Relaxed structures from a DFT study of these cases:
- an O vacancy with added N near the interface of amorphous Al2O3 on amorphous SiO2
- an O vacancy near the interface of amorphous Al2O3 on amorphous SiO2

They can include metastable forms and reference structures, such as a clean host or a free molecule. Learned potentials proposed many of the starting structures, and made any amorphous part.

A periodic cell (Al52NO147Si35, charge -1), relaxed in r2SCAN:
235
Lattice="11 0 0 0 11 0 0 0 24.3453" pbc="T T T"
Al 5.343 1.002 0.14
Al 2.488 2.915 0.148
Al 2.382 8.434 0.052
O 2.866 6.347 0.208
Si 7.114 7.424 0.25
O 1.035 1.954 0.361
Si 8.882 5.158 0.409
O 4.191 8.704 0.361
O 4.066 2.167 0.506
Al 5.977 4.824 0.584
O 2.4 10.305 0.6
Al 0.89 0.216 0.763
Al 10.502 2.808 0.844
O 7.63 4.353 1.125
O 9.418 1.539 1.165
O 6.052 6.55 1.174
Al 9.83 7.771 1.244
O 8.073 8.32 1.248
O 9.529 6.044 1.64
Al 3.848 9.995 1.64
O 5.132 0.198 1.741
O 1.855 8.014 1.696
O 2.623 3.701 1.768
Al 2.369 6.33 1.943
O 5.418 4.114 2.072
Al 4.155 2.953 2.188
O 10.904 3.536 2.396
O 0.617 10.863 2.501
Al 8.498 1.272 2.568
O 10.502 8.539 2.61
O 7.487 10.84 2.783
O 1.163 5.536 2.921
Al 5.415 6.786 2.922
O 5.764 8.483 2.921
Al 7.389 9.098 2.851
Al 1.25 9.191 2.896
Al 7.117 4.117 3
Al 10.303 5.145 2.984
O 7.072 2.279 3.086
Al 1.5 3.688 3.2
O 3.67 6.441 3.189
O 3.059 9.872 3.196
Al 5.915 0.871 3.271
O 4.41 2 3.636
O 8.746 4.391 3.669
Al 0.318 0.876 3.921
O 1.655 1.996 3.879
O 6.356 5.62 3.915
O 9.598 1.366 3.956
O 8.354 8.357 4.088
O 10.167 6.258 4.322
Al 10.181 7.988 4.34
O 2.747 4.076 4.433
O 0.981 8.524 4.515
Al 3.857 10.269 4.715
O 5.538 10.829 4.671
Al 3.025 5.757 4.803
Al 3.146 2.335 4.996
Al 9.134 5.179 5.347
Al 9.411 2.363 5.417
O 10.873 3.319 5.4
O 0.242 10.893 5.436
O 2.975 0.527 5.601
O 3.55 8.769 5.615
O 4.414 5.698 5.814
Al 6.227 5.936 5.762
Al 7.895 8.211 5.835
O 8.37 3.641 6.038
O 8.003 6.376 5.997
Al 1.858 8.31 5.987
O 1.991 6.569 6.142
O 9.847 8.351 6.147
O 7.967 10.044 6.075
Al 6.502 0.031 6.228
O 6.102 7.72 6.165
Al 9.684 10.426 6.439
Al 1.572 0.144 6.595
O 6.547 1.681 6.567
O 9.483 1.232 6.739
O 3.532 2.953 6.678
O 10.293 5.464 6.729
Al 4.714 8.495 6.904
Al 10.991 3.913 7.029
O 6.109 4.587 7.009
Al 7.122 3.162 7.155
O 5.55 9.998 7.218
Al 4.35 4.538 7.271
O 1.687 9.508 7.346
Al 9.809 6.897 7.621
O 1.259 1.462 7.693
O 1.564 4.226 7.672
Al 1.854 5.933 7.889
O 10.146 10.46 8.15
Al 2.521 2.792 8.25
O 3.575 5.881 8.325
Al 10.496 1.284 8.376
O 10.129 3.104 8.371
O 0.464 6.981 8.443
O 8.693 8.134 8.382
O 3.986 8.746 8.525
O 8.739 5.72 8.784
O 7.375 3.312 8.949
O 4.269 3.612 8.963
Al 2.423 9.395 9.018
Al 5.722 9.641 8.967
Al 8.944 9.699 9.238
O 7.324 10.46 9.173
Al 9.001 4.053 9.359
Al 7.77 7.056 9.418
O 6.226 7.957 9.619
O 5.067 0.132 9.7
Al 5.847 3.659 9.832
O 1.925 2.723 9.931
O 2.438 10.878 9.949
Al 3.739 5.35 10.129
O 1.773 5.465 10.117
O 10.822 1.002 10.185
Al 0.692 6.898 10.223
O 1.91 8.216 10.309
O 5.63 5.308 10.383
Al 6.727 0.628 10.481
Al 1.535 1.23 10.805
O 8.312 1.244 10.93
O 9.826 4.168 10.891
N 9.436 9.681 10.909
O 5.911 2.418 11.095
O 7.79 6.794 11.148
O 4.017 6.882 11.124
Al 4.035 10.855 11.089
Si 9.608 0.265 11.225
Al 5.879 7.002 11.218
O 10.371 7.145 11.218
Al 1.507 3.961 11.252
Si 2.949 8.003 11.622
O 3.326 4.168 11.66
O 3.702 9.348 11.865
O 5.829 10.929 11.919
O 3.077 0.989 12.056
Si 9.075 7.14 12.149
O 0.939 2.388 12.184
O 7.609 3.995 12.187
Si 9.188 4.327 12.377
Si 6.457 2.974 12.571
O 0.933 4.981 12.582
O 10.172 0.639 12.728
O 2.033 7.408 12.795
O 6.019 7.795 12.789
O 9.239 5.782 13.045
O 8.603 8.225 13.249
Si 10.762 2.025 13.284
O 5.331 3.889 13.305
Si 3.724 4.04 13.253
O 9.737 3.24 13.412
Si 6.112 0.262 13.475
O 6.866 1.714 13.506
Si 1.667 6 13.552
Si 3.251 1.12 13.682
Si 7.089 8.433 13.804
O 3.134 2.707 13.989
O 3.097 5.322 14.031
O 6.901 10.039 14.13
O 4.666 0.513 14.162
O 2.15 0.231 14.453
O 0.169 1.789 14.835
O 0.711 6.404 14.777
O 6.98 7.748 15.274
Si 1.057 0.669 15.562
O 0.23 10.412 16.114
Si 10.992 6.543 16.191
O 10.35 8.017 16.414
O 9.807 5.46 16.451
O 1.818 1.324 16.812
Si 6.846 7.86 16.861
Si 10.682 9.375 17.219
O 1.127 6.317 17.315
O 5.396 7.281 17.287
O 7.058 9.438 17.324
O 8.145 1.214 17.601
O 7.806 6.763 17.571
O 1.692 3.765 17.671
Si 8.847 5.553 17.759
O 3.194 8.331 17.927
O 8.198 4.045 17.967
O 9.431 9.997 18.014
Si 1.859 2.235 18.115
Si 7.952 10.61 18.064
Si 1.843 5.254 18.269
O 3.403 5.695 18.306
Si 4.201 7.118 18.318
O 0.707 9.038 18.412
Si 8.01 2.546 18.588
O 3.292 2.023 18.848
O 9.747 6.089 19.007
Si 2.189 9.013 18.983
O 0.742 1.73 19.205
O 6.524 2.316 19.234
O 2.634 10.52 19.259
O 7.292 10.793 19.55
O 1.101 5.227 19.723
Si 3.329 0.803 19.915
O 9.054 2.439 19.853
O 4.689 7.283 19.873
Si 6.34 0.974 20.149
O 4.835 0.43 20.222
Si 10.663 5.742 20.296
O 2.298 8.128 20.342
Si 0.798 1.412 20.81
O 9.705 4.71 21.085
Si 3.622 7.539 21.075
O 2.384 1.237 21.187
Si 9.577 3.138 21.233
O 10.964 0.125 21.291
O 10.991 6.827 21.415
O 0.08 2.628 21.588
O 6.637 1.349 21.661
O 3.332 6.209 21.93
O 4.265 8.649 22.059
O 9.924 8.982 22.121
O 8.57 2.83 22.454
Si 10.108 10.519 22.546
Si 0.012 7.882 22.623
O 8.671 0.221 22.744
Si 7.713 1.512 22.837
O 1.524 8.37 22.923
O 2.474 4.073 23.252
Si 3.407 5.375 23.311
Si 5.043 9.156 23.349
O 5.129 10.727 23.367
O 6.454 8.363 23.496
O 4.944 4.923 23.593
O 7.997 6.245 23.874
O 10.849 10.519 23.963
O 10.488 7.388 24.069
O 6.869 1.737 24.19
O 9.997 4.181 24.22

A periodic cell (Al52NO147Si35, charge -1), relaxed in r2SCAN:
235
Lattice="11 0 0 0 11 0 0 0 24.3453" pbc="T T T"
Al 2.37 8.5 0.036
Al 5.348 1.016 0.128
Al 2.488 2.93 0.131
O 2.883 6.34 0.201
Si 7.105 7.409 0.226
O 4.183 8.721 0.331
O 1.032 1.978 0.372
Si 8.889 5.16 0.422
O 4.057 2.169 0.487
Al 5.992 4.805 0.575
O 2.411 10.335 0.601
Al 0.895 0.242 0.78
Al 10.501 2.818 0.876
O 7.644 4.351 1.14
O 9.421 1.546 1.188
O 6.051 6.535 1.159
Al 9.812 7.783 1.222
O 8.056 8.327 1.207
Al 3.873 9.99 1.646
O 5.136 0.219 1.728
O 9.526 6.058 1.653
O 1.841 8.036 1.665
O 2.631 3.717 1.752
Al 2.36 6.355 1.918
O 5.425 4.098 2.059
Al 4.155 2.946 2.172
O 10.892 3.549 2.433
O 0.609 10.885 2.512
Al 8.502 1.257 2.589
O 10.481 8.553 2.585
O 5.712 8.501 2.845
Al 7.356 9.088 2.82
O 7.488 10.827 2.772
O 1.158 5.556 2.903
Al 5.396 6.792 2.894
Al 1.24 9.209 2.88
Al 7.113 4.11 3.004
Al 10.29 5.164 3.01
O 7.077 2.274 3.086
Al 1.517 3.71 3.174
O 3.654 6.455 3.173
O 3.042 9.89 3.18
Al 5.912 0.877 3.27
O 4.409 2.021 3.636
O 8.729 4.414 3.698
O 1.667 2.019 3.855
O 6.316 5.619 3.905
Al 0.324 0.901 3.95
O 9.585 1.335 3.988
O 8.291 8.231 4.002
Al 10.162 7.976 4.3
O 2.736 4.103 4.436
O 10.193 6.229 4.396
O 0.969 8.49 4.467
O 5.517 10.8 4.619
Al 3.841 10.264 4.704
Al 2.994 5.79 4.788
Al 3.136 2.351 4.991
Al 9.114 5.14 5.388
O 0.281 10.888 5.443
Al 9.381 2.244 5.503
O 10.886 3.119 5.544
O 3.476 8.724 5.535
O 2.989 0.543 5.596
Al 6.202 5.929 5.737
O 4.364 5.783 5.843
Al 7.913 8.169 5.768
O 7.981 6.331 6.029
Al 1.786 8.301 5.966
O 9.814 8.485 6.011
O 7.908 9.993 6.007
O 8.372 3.571 6.075
O 1.912 6.555 6.142
O 6.103 7.715 6.124
Al 6.466 10.982 6.207
Al 9.667 10.298 6.416
O 6.531 1.651 6.457
Al 1.601 0.133 6.589
O 3.482 2.981 6.693
O 9.461 1.074 6.794
O 10.246 5.322 6.814
Al 4.651 8.423 6.788
O 6.053 4.559 6.945
Al 7.049 3.121 7.132
O 5.362 9.997 7.094
Al 10.916 3.75 7.154
Al 4.306 4.557 7.271
O 1.715 9.491 7.351
O 1.27 1.391 7.752
O 1.479 4.173 7.774
Al 1.783 5.886 7.842
Al 9.736 6.453 8.01
O 10.155 10.275 8.185
Al 2.507 2.783 8.293
O 3.489 5.865 8.328
Al 10.505 1.108 8.371
O 10.083 2.888 8.48
O 8.735 7.833 8.548
O 4.01 8.622 8.467
O 0.415 6.829 8.56
O 7.349 10.29 8.721
Al 5.711 9.517 8.805
O 7.191 3.2 8.915
O 4.205 3.633 8.99
O 8.652 5.372 8.998
Al 2.513 9.385 8.992
Al 8.876 9.519 9.159
Al 7.613 6.747 9.461
Al 8.864 3.507 9.63
O 6.241 7.921 9.626
O 5.287 10.937 9.737
Al 5.767 3.631 9.876
O 2.605 10.875 9.921
O 1.94 2.694 9.994
Al 3.726 5.371 10.131
O 10.945 0.788 10.212
O 5.679 5.372 10.285
O 1.8 5.454 10.253
Al 0.735 6.881 10.321
O 1.94 8.238 10.303
Al 7.109 0.151 10.379
O 8.446 1.624 10.465
Al 1.664 1.172 10.836
N 8.71 10.116 10.856
O 9.928 4.035 10.984
Si 9.545 0.516 11.107
Al 4.228 10.855 11.119
O 7.769 6.782 11.212
O 4.04 6.892 11.159
O 10.335 7.387 11.165
O 5.77 2.635 11.288
Al 1.548 3.928 11.318
Al 5.873 7.076 11.259
Si 2.976 8.031 11.627
O 3.382 4.198 11.721
O 6.012 0.028 11.916
O 3.754 9.361 11.889
O 3.178 0.977 12.047
Si 9.077 7.156 12.146
O 0.978 2.296 12.244
O 7.707 4.039 12.247
Si 9.294 4.337 12.449
O 9.931 0.811 12.654
Si 6.462 3.123 12.659
O 0.952 4.942 12.65
O 2.002 7.402 12.744
O 6.045 7.924 12.795
O 9.378 5.832 13.023
O 8.645 8.279 13.216
Si 10.754 2.03 13.32
Si 3.794 4.114 13.31
Si 6.241 0.371 13.477
O 5.406 4.083 13.465
O 6.939 1.843 13.558
O 9.848 3.325 13.561
Si 1.674 6.014 13.575
Si 3.348 1.154 13.673
Si 7.141 8.533 13.801
O 3.23 2.737 13.991
O 4.768 0.551 14.133
O 3.104 5.375 14.08
O 7.02 10.139 14.146
O 2.256 0.259 14.453
O 0.128 1.611 14.828
O 0.708 6.471 14.77
O 7.028 7.816 15.256
Si 1.14 0.616 15.566
O 0.416 10.307 16.134
Si 10.989 6.557 16.191
O 9.809 5.467 16.433
O 10.328 8.016 16.446
O 1.836 1.364 16.796
Si 6.869 7.9 16.845
Si 10.722 9.363 17.24
O 1.14 6.322 17.293
O 5.402 7.343 17.253
O 7.1 9.468 17.32
O 7.805 6.78 17.549
O 8.148 1.256 17.578
O 1.719 3.783 17.68
Si 8.847 5.571 17.743
O 3.19 8.355 17.922
O 8.186 4.073 17.953
O 9.481 10.082 17.96
Si 7.985 10.653 18.044
Si 1.877 2.251 18.117
Si 1.866 5.278 18.262
O 3.425 5.725 18.28
Si 4.218 7.153 18.297
O 0.688 8.996 18.473
Si 8.008 2.576 18.577
O 3.309 2.021 18.842
O 9.755 6.104 18.984
Si 2.188 9.01 19.002
O 0.757 1.741 19.2
O 6.525 2.333 19.225
O 2.62 10.524 19.267
O 7.33 10.824 19.534
O 1.119 5.269 19.712
O 9.061 2.473 19.833
O 4.717 7.304 19.849
Si 3.341 0.802 19.912
Si 6.353 0.985 20.134
O 4.852 0.421 20.197
Si 10.674 5.774 20.277
O 2.32 8.114 20.345
Si 0.811 1.424 20.808
O 9.731 4.735 21.071
Si 3.657 7.545 21.064
O 2.4 1.252 21.182
Si 9.586 3.164 21.219
O 10.982 0.135 21.294
O 10.98 6.875 21.383
O 6.646 1.36 21.645
O 0.083 2.64 21.576
O 3.382 6.22 21.926
O 4.272 8.684 22.028
O 9.91 9.012 22.136
O 8.564 2.872 22.43
Si -0.001 7.903 22.616
Si 10.119 10.548 22.556
O 8.692 0.273 22.749
Si 7.715 1.55 22.825
O 1.511 8.392 22.914
O 2.485 4.081 23.227
Si 3.429 5.377 23.307
Si 5.052 9.163 23.33
O 5.175 10.731 23.357
O 6.44 8.33 23.46
O 4.961 4.905 23.583
O 7.999 6.227 23.869
O 10.864 10.54 23.97
O 10.476 7.383 24.051
O 6.86 1.783 24.169
O 10.009 4.185 24.238

A periodic cell (Al52NO147Si35, charge +3), relaxed in r2SCAN:
235
Lattice="11 0 0 0 11 0 0 0 24.3453" pbc="T T T"
Al 5.42 1.049 0.035
Al 2.482 2.823 0.058
Si 7.007 7.45 0.235
O 3.806 8.992 0.202
O 0.913 2.035 0.272
O 3.031 6.11 0.323
O 4.136 2.194 0.399
Si 8.778 5.202 0.369
Al 5.895 4.827 0.592
Al 10.475 2.89 0.846
O 2.216 10.779 0.812
Al 0.504 0.482 1.11
O 7.564 4.393 1.143
Al 9.828 7.806 1.129
O 5.983 6.554 1.189
O 8.048 8.323 1.188
O 9.738 1.391 1.406
O 1.73 8.231 1.534
O 9.48 6.08 1.585
Al 3.711 10.208 1.562
O 5.134 0.254 1.68
O 2.596 3.483 1.736
Al 2.349 6.576 1.831
Al 4.166 2.854 2.115
O 5.367 4.097 2.099
O 10.867 3.583 2.434
Al 8.527 1.182 2.644
O 10.456 8.558 2.552
O 1.193 5.595 2.757
Al 7.426 9.04 2.799
O 7.468 10.784 2.754
O 0.493 10.992 2.841
Al 7.075 4.088 2.947
Al 10.328 5.22 2.875
Al 5.386 6.815 2.902
Al 1.188 9.331 2.888
O 7.078 2.241 2.989
O 5.81 8.475 2.995
Al 1.547 3.744 3.097
Al 5.93 0.838 3.204
O 3.625 6.584 3.172
O 3.049 9.914 3.164
O 4.381 1.955 3.641
O 8.684 4.382 3.692
O 6.305 5.624 3.94
O 1.581 2.107 3.97
O 8.378 8.25 4.046
O 9.333 1.171 4.192
Al 0.147 1.103 4.3
O 10.193 6.223 4.29
Al 10.206 7.966 4.259
O 2.763 4.122 4.417
O 0.966 8.559 4.472
Al 3.849 10.348 4.637
Al 3.061 5.802 4.698
O 5.556 10.853 4.698
Al 3.094 2.367 4.97
Al 9.128 5.123 5.244
O 2.956 0.55 5.618
O 3.627 8.846 5.589
O 0.163 10.783 5.624
O 10.758 2.459 5.703
Al 6.161 5.913 5.727
Al 9.012 1.877 5.778
Al 7.919 8.122 5.75
O 4.353 5.791 5.879
O 1.896 6.552 5.912
Al 1.938 8.296 5.868
O 8.061 6.277 6.1
O 8.044 9.899 6.051
Al 6.657 10.966 6.104
O 7.098 1.657 6.226
O 6.165 7.699 6.173
O 9.836 8.195 6.174
O 8.642 3.604 6.317
Al 1.587 0.043 6.591
O 10.45 5.303 6.587
Al 9.759 10.065 6.627
O 3.435 2.959 6.807
Al 4.841 8.627 6.823
O 6.017 4.486 6.905
Al 10.628 3.584 7.012
Al 7.128 3.183 7.125
O 9.339 0.776 7.17
Al 4.206 4.594 7.292
O 1.753 9.396 7.306
O 5.808 10.072 7.334
Al 1.386 5.747 7.429
Al 9.597 6.622 7.478
O 1.225 4.007 7.636
O 1.238 1.192 7.858
Al 2.217 2.68 8.184
O 3.046 5.753 8.216
O 0.246 6.849 8.385
O 4.072 8.824 8.447
O 10.387 10 8.405
Al 10.516 1.008 8.475
O 10.065 2.803 8.544
O 8.623 7.86 8.451
O 8.715 5.439 8.699
O 7.27 3.153 8.915
Al 2.477 9.354 8.944
Al 5.645 9.59 9.035
O 4.367 3.96 9.117
Al 7.561 6.676 9.346
Al 8.943 3.82 9.418
Al 9.641 8.837 9.461
O 6.218 8.021 9.595
O 5.213 0.17 9.754
Al 5.939 3.889 9.854
O 1.919 2.645 9.968
Al 3.328 5.224 9.973
O 2.49 10.796 9.984
O 6.296 5.559 10.133
Al 0.678 6.827 10.089
O 1.971 8.075 10.121
O 7.504 10.362 10.09
O 10.794 0.763 10.309
O 1.523 5.331 10.295
N 8.703 10.117 10.519
Al 6.542 1.008 10.717
Al 1.609 1.149 10.882
O 8.233 1.598 10.876
O 9.719 4.14 10.945
O 4.065 6.645 10.946
O 10.326 7.783 10.863
O 7.932 7.052 11.035
Al 5.907 7.102 11.144
Al 4.046 10.797 11.13
Si 9.449 0.643 11.249
O 5.945 2.72 11.222
Al 1.422 3.865 11.391
Si 3.011 7.821 11.436
O 3.872 9.133 11.591
O 3.245 4.133 11.694
O 5.692 0.168 12.048
Si 9.128 7.348 12.04
O 3.026 0.856 12.138
O 0.83 2.263 12.208
O 7.606 4.28 12.522
Si 9.225 4.458 12.453
O 1.989 7.287 12.55
O 6.083 7.895 12.685
O 9.892 0.707 12.781
Si 6.445 3.216 12.768
O 0.874 4.851 12.751
O 9.532 6.014 12.821
O 8.651 8.501 13.057
Si 3.636 4.096 13.299
Si 10.675 2.045 13.391
O 5.245 4.052 13.418
O 9.74 3.335 13.472
Si 6.048 0.414 13.623
O 6.828 1.86 13.581
Si 1.606 6.016 13.566
Si 7.112 8.543 13.74
Si 3.186 1.132 13.778
O 3.055 2.729 13.97
O 3.041 5.393 14.059
O 6.89 10.14 14.083
O 4.615 0.602 14.323
O 2.072 0.244 14.504
O 0.67 6.636 14.697
O 0.084 1.747 14.895
O 7.063 7.724 15.114
Si 1.001 0.653 15.665
O 0.142 10.404 16.14
Si 0.013 6.568 16.177
O 9.827 5.461 16.299
O 10.393 8.009 16.562
Si 6.899 7.833 16.733
O 1.785 1.313 16.878
O 7.207 9.412 17.053
O 1.207 6.208 17.174
O 5.42 7.366 17.193
Si 10.705 9.393 17.333
O 7.803 6.682 17.409
O 8.178 1.175 17.551
Si 8.85 5.474 17.615
O 1.73 3.707 17.817
O 8.185 3.979 17.795
O 3.237 8.369 17.937
Si 7.954 10.564 17.96
O 9.44 9.971 18.131
Si 1.915 2.17 18.23
Si 1.914 5.25 18.248
O 3.47 5.708 18.2
Si 4.255 7.137 18.271
Si 8.107 2.518 18.536
O 0.828 9.223 18.461
O 3.383 1.945 18.87
O 9.752 5.98 18.864
Si 2.295 9.057 19.059
O 0.857 1.582 19.334
O 7.06 10.623 19.3
O 6.745 2.259 19.4
O 2.885 10.467 19.524
O 9.287 2.544 19.667
O 1.166 5.397 19.686
O 4.727 7.236 19.834
Si 3.465 0.863 20.078
Si 6.497 0.851 20.19
Si 10.675 5.818 20.184
O 2.316 8.031 20.315
O 4.956 0.688 20.552
Si 0.92 1.406 20.963
Si 9.637 3.193 21.122
O 9.859 4.764 21.077
Si 3.67 7.503 21.053
O 10.806 7.068 21.172
O 2.515 1.38 21.312
O 0.311 0.062 21.623
O 7.237 0.724 21.598
O 0.056 2.587 21.623
O 4.262 8.72 21.928
O 3.381 6.228 21.979
O 8.449 2.925 22.187
O 9.802 9.127 22.286
Si 10.894 7.919 22.518
Si 7.922 1.523 22.797
O 1.404 8.441 22.834
Si 10.319 10.552 22.799
O 9.209 0.629 23.194
O 2.507 4.028 23.191
Si 3.468 5.318 23.314
Si 4.863 9.247 23.295
O 5.089 10.809 23.274
O 5.016 4.836 23.503
O 6.23 8.414 23.609
O 7.886 6.276 23.845
O 10.433 7.289 23.946
O 6.961 1.756 24.071
O 9.826 4.142 24.199
Al 1.864 9.183 24.323
O 0.044 10.217 24.266

A periodic cell (Al52NO147Si35, charge +4, net moment 1 μB), relaxed in r2SCAN:
235
Lattice="11 0 0 0 11 0 0 0 24.3453" pbc="T T T"
Al 2.424 8.363 0.029
Al 5.335 1.007 0.124
Al 2.487 2.917 0.123
O 2.881 6.341 0.169
Si 7.099 7.409 0.227
O 4.215 8.696 0.349
O 1.038 1.946 0.361
Si 8.87 5.145 0.383
O 4.048 2.16 0.509
Al 5.983 4.805 0.56
O 2.386 10.26 0.584
Al 0.906 0.199 0.741
Al 10.509 2.799 0.803
O 7.639 4.346 1.141
O 9.421 1.549 1.193
O 6.048 6.532 1.169
Al 9.817 7.789 1.192
O 8.061 8.301 1.239
O 9.559 6.05 1.588
Al 3.848 9.999 1.597
O 5.132 0.203 1.738
O 1.854 7.959 1.673
O 2.613 3.719 1.768
Al 2.389 6.28 1.903
O 5.42 4.105 2.067
Al 4.15 2.944 2.169
O 10.884 3.535 2.385
O 0.618 10.849 2.486
Al 8.49 1.248 2.584
O 10.504 8.522 2.571
Al 7.39 9.083 2.824
Al 1.265 9.173 2.837
O 7.48 10.827 2.791
Al 10.316 5.165 2.926
O 1.139 5.516 2.906
Al 5.425 6.764 2.903
Al 7.086 4.098 2.973
O 5.784 8.451 2.97
O 7.091 2.276 3.124
Al 1.5 3.662 3.202
O 3.677 6.403 3.176
O 3.063 9.855 3.164
Al 5.913 0.865 3.263
O 4.405 2.003 3.636
O 8.746 4.444 3.655
Al 0.319 0.839 3.909
O 1.634 1.989 3.901
O 6.358 5.592 3.945
O 9.596 1.33 3.974
O 8.377 8.368 4.085
O 10.145 6.258 4.303
Al 10.187 8.02 4.302
O 2.728 4.071 4.452
O 0.965 8.542 4.483
Al 3.861 10.277 4.665
O 5.545 10.829 4.684
Al 3.062 5.746 4.775
Al 3.15 2.332 4.99
Al 9.396 2.296 5.441
O 10.838 3.284 5.421
Al 9.14 5.138 5.354
O 0.248 10.875 5.455
O 2.996 0.53 5.596
O 3.563 8.797 5.609
Al 6.226 5.922 5.779
Al 7.883 8.202 5.801
O 4.398 5.709 5.872
Al 1.871 8.339 5.934
O 8.363 3.607 6.038
O 8.038 6.364 6.036
O 1.978 6.587 6.061
O 7.983 10.018 6.133
Al 6.502 0.014 6.22
O 6.117 7.706 6.166
O 9.853 8.336 6.17
Al 9.719 10.369 6.438
Al 1.601 0.143 6.578
O 6.568 1.648 6.624
O 3.502 2.96 6.707
O 10.328 5.437 6.705
O 9.502 1.176 6.775
Al 4.738 8.521 6.879
Al 10.964 3.863 7.048
O 6.096 4.589 7.062
Al 7.105 3.152 7.165
Al 4.322 4.532 7.296
O 1.671 9.5 7.339
O 5.623 9.977 7.279
Al 9.758 6.86 7.567
O 1.249 1.427 7.72
O 1.51 4.216 7.738
Al 1.776 5.943 7.72
O 10.105 10.427 8.231
Al 10.498 1.266 8.347
Al 2.5 2.778 8.258
O 10.116 3.057 8.411
O 3.423 5.847 8.388
O 0.427 6.931 8.435
O 8.657 8.06 8.435
O 3.982 8.738 8.511
O 8.715 5.654 8.744
O 7.362 3.264 8.975
O 4.236 3.62 9.009
Al 2.421 9.377 8.996
Al 5.654 9.593 9.018
Al 8.828 9.643 9.112
Al 8.976 4.017 9.369
Al 7.659 6.926 9.36
O 7.286 10.363 9.404
O 6.172 7.897 9.62
O 5.027 0.136 9.712
Al 5.837 3.639 9.84
O 1.897 2.682 9.952
O 2.408 10.839 9.973
Al 3.735 5.294 10.152
Al 0.617 6.925 10.199
O 10.825 0.967 10.255
O 1.641 5.445 10.32
O 1.88 8.194 10.292
O 5.625 5.288 10.386
Al 6.603 0.665 10.536
Al 1.603 1.196 10.858
O 8.263 1.213 10.93
O 9.771 4.137 10.925
N 9.454 9.865 10.88
O 5.924 2.423 11.133
O 7.761 6.734 11.103
O 3.968 6.818 11.146
O 10.273 7.417 11.132
Al 4.017 10.835 11.12
Al 5.835 6.971 11.232
Si 9.642 0.556 11.336
Al 1.499 3.869 11.273
Si 2.932 7.982 11.597
O 3.289 4.124 11.685
O 3.736 9.296 11.816
O 5.772 10.947 11.965
O 3.043 0.96 12.085
Si 9.011 7.135 12.098
O 0.921 2.397 12.243
O 7.603 3.985 12.306
Si 9.165 4.347 12.42
O 0.906 5.124 12.464
Si 6.424 2.978 12.642
O 10.11 0.742 12.846
O 2.002 7.47 12.806
O 6.006 7.761 12.789
O 9.281 5.839 13.007
O 8.547 8.363 13.036
O 5.293 3.9 13.335
Si 3.692 4.022 13.285
Si 10.8 2.105 13.437
Si 6.056 0.263 13.535
O 6.838 1.7 13.539
O 9.832 3.366 13.492
Si 1.675 6.09 13.584
Si 3.203 1.106 13.73
Si 7.065 8.441 13.79
O 3.084 2.699 14.005
O 3.038 5.317 14.019
O 6.86 10.03 14.136
O 4.614 0.51 14.212
O 2.064 0.223 14.435
O 0.615 6.36 14.724
O 0.181 1.824 14.957
O 7.112 7.72 15.229
Si 1.06 0.645 15.643
Si 10.953 6.512 16.193
O 0.203 10.402 16.151
O 9.774 5.427 16.416
O 10.342 7.996 16.4
O 1.9 1.27 16.844
Si 6.885 7.846 16.825
O 1.145 6.27 17.237
O 5.403 7.305 17.191
Si 10.676 9.336 17.248
O 7.096 9.416 17.28
O 8.16 1.167 17.594
O 1.746 3.737 17.634
O 7.791 6.723 17.56
Si 8.813 5.49 17.73
O 8.159 3.995 17.916
O 3.208 8.315 17.891
Si 1.914 2.225 18.127
O 9.439 9.946 18.066
Si 7.963 10.572 18.075
Si 1.89 5.235 18.211
O 3.442 5.692 18.227
Si 4.238 7.111 18.265
O 0.72 8.967 18.41
Si 7.991 2.506 18.56
O 3.321 2.014 18.901
O 9.73 5.998 18.977
Si 2.211 8.991 18.965
O 0.756 1.748 19.197
O 6.512 2.257 19.209
O 2.619 10.512 19.219
O 7.291 10.748 19.553
O 1.147 5.243 19.665
O 9.046 2.454 19.827
O 4.731 7.274 19.817
Si 3.34 0.758 19.925
Si 6.326 0.923 20.135
O 4.834 0.351 20.241
Si 10.707 5.729 20.235
O 2.342 8.117 20.326
Si 0.811 1.393 20.782
Si 3.68 7.518 21.034
O 9.817 4.688 21.096
O 2.369 1.16 21.196
Si 9.57 3.125 21.207
O 10.884 0.154 21.277
O 10.984 6.871 21.314
O 6.618 1.362 21.64
O 0.057 2.567 21.61
O 3.369 6.19 21.888
O 4.285 8.628 22.042
O 9.942 9.015 22.064
O 8.558 2.836 22.429
Si 0.026 7.881 22.547
Si 10.07 10.551 22.559
O 8.633 0.229 22.769
Si 7.678 1.531 22.822
O 1.521 8.332 22.918
O 2.457 4.074 23.231
Si 3.423 5.354 23.263
Si 5.059 9.153 23.324
O 5.135 10.726 23.361
O 6.472 8.364 23.476
O 4.943 4.882 23.581
O 7.972 6.216 23.859
O 10.402 7.431 23.97
O 10.822 10.522 23.962
O 6.855 1.771 24.185
O 9.99 4.167 24.197
